Relaxed structures from a DFT study of the reaction GeH2* → Ge* + H2(g) (elimination from an adsorbed fragment; the group's H leaves with one of its own H atoms) bridging the two atoms of one dimer (Ge and Ge) on otherwise clean Si(001)-2×1, with its top layer of Ge

They can include metastable forms and reference structures, such as a clean host or a free molecule. Learned potentials proposed many of the starting structures, and made any amorphous part.

A slab (Ge17H32Si96), relaxed in r2SCAN+rVV10 with the first 64 atoms held:
145
Lattice="15.3748 0 0 0 15.3748 0 0 0 25" pbc="T T F"
H 1.922 0.789 6
H 5.766 0.789 6
H 9.609 0.789 6
H 13.453 0.789 6
H 1.922 3.055 6
H 5.766 3.055 6
H 9.609 3.055 6
H 13.453 3.055 6
H 1.922 4.633 6
H 5.766 4.633 6
H 9.609 4.633 6
H 13.453 4.633 6
H 1.922 6.899 6
H 5.766 6.899 6
H 9.609 6.899 6
H 13.453 6.899 6
H 1.922 8.476 6
H 5.766 8.476 6
H 9.609 8.476 6
H 13.453 8.476 6
H 1.922 10.742 6
H 5.766 10.742 6
H 9.609 10.742 6
H 13.453 10.742 6
H 1.922 12.32 6
H 5.766 12.32 6
H 9.609 12.32 6
H 13.453 12.32 6
H 1.922 14.586 6
H 5.766 14.586 6
H 9.609 14.586 6
H 13.453 14.586 6
Si 1.922 1.922 6.968
Si 5.766 1.922 6.968
Si 9.609 1.922 6.968
Si 13.453 1.922 6.968
Si 1.922 5.766 6.968
Si 5.766 5.766 6.968
Si 9.609 5.766 6.968
Si 13.453 5.766 6.968
Si 1.922 9.609 6.968
Si 5.766 9.609 6.968
Si 9.609 9.609 6.968
Si 13.453 9.609 6.968
Si 1.922 13.453 6.968
Si 5.766 13.453 6.968
Si 9.609 13.453 6.968
Si 13.453 13.453 6.968
Si 0 1.922 8.327
Si 3.844 1.922 8.327
Si 7.687 1.922 8.327
Si 11.531 1.922 8.327
Si 0 5.766 8.327
Si 3.844 5.766 8.327
Si 7.687 5.766 8.327
Si 11.531 5.766 8.327
Si 0 9.609 8.327
Si 3.844 9.609 8.327
Si 7.687 9.609 8.327
Si 11.531 9.609 8.327
Si 0 13.453 8.327
Si 3.844 13.453 8.327
Si 7.687 13.453 8.327
Si 11.531 13.453 8.327
Si 3.866 -0.001 9.688
Si 7.644 -0.001 9.691
Si 11.543 -0.001 9.688
Si 15.331 0.002 9.68
Si 3.892 3.843 9.684
Si 7.672 3.842 9.678
Si 11.585 3.843 9.681
Si 15.356 3.847 9.689
Si 3.855 7.685 9.684
Si 7.645 7.686 9.687
Si 11.549 7.688 9.682
Si 15.321 7.686 9.685
Si 3.884 11.536 9.675
Si 7.673 11.533 9.681
Si 11.573 11.529 9.687
Si 15.359 11.533 9.679
Si 9.63 3.839 10.948
Si 1.904 0.002 10.963
Si 1.943 3.847 10.965
Si 1.896 7.687 10.965
Si 9.596 7.685 10.969
Si 1.94 11.534 10.961
Si 9.621 11.514 10.973
Si 9.589 15.364 10.984
Si 13.437 0.011 11.109
Si 5.791 3.838 11.115
Si 13.471 3.856 11.131
Si 5.744 7.684 11.113
Si 13.427 7.689 11.125
Si 13.477 11.538 11.109
Si 5.779 11.551 11.095
Si 5.751 15.372 11.131
Si 1.927 1.924 12.299
Si 9.625 1.927 12.304
Si 1.916 5.767 12.305
Si 9.645 5.758 12.282
Si 1.91 9.613 12.296
Si 9.627 9.595 12.314
Si 9.621 13.43 12.32
Si 1.93 13.455 12.299
Si 5.774 1.923 12.523
Si 13.459 1.926 12.513
Si 5.757 5.76 12.511
Si 13.426 5.775 12.543
Si 5.72 9.629 12.468
Si 13.447 9.623 12.503
Si 5.779 13.446 12.528
Si 13.47 13.466 12.494
Si 7.788 5.774 13.745
Si 7.704 9.541 13.725
Si 0.079 1.797 13.79
Si 7.776 1.776 13.799
Si 3.774 2.051 13.794
Si 11.473 2.059 13.802
Si 3.767 5.633 13.799
Si 11.408 5.659 13.823
Si 0.064 5.899 13.798
Si 0.062 9.486 13.786
Si 3.755 9.743 13.785
Si 11.457 9.709 13.781
Si 3.777 13.32 13.795
Si 11.494 13.333 13.782
Si 7.779 13.533 13.821
Si 0.079 13.588 13.786
Ge 10.62 -0.001 14.591
Ge 0.931 3.85 14.606
Ge 2.908 7.688 14.599
Ge 0.928 11.534 14.598
Ge 2.914 15.372 14.6
Ge 8.694 3.785 14.65
Ge 8.671 11.492 14.665
Ge 11 7.701 15.022
Ge 8.127 7.682 15.146
Ge 0.531 0.003 15.403
Ge 3.315 3.84 15.411
Ge 11.072 3.847 15.44
Ge 0.524 7.696 15.403
Ge 3.312 11.53 15.408
Ge 11.087 11.522 15.403
Ge 8.243 15.353 15.396
Ge 9.663 8.856 16.653
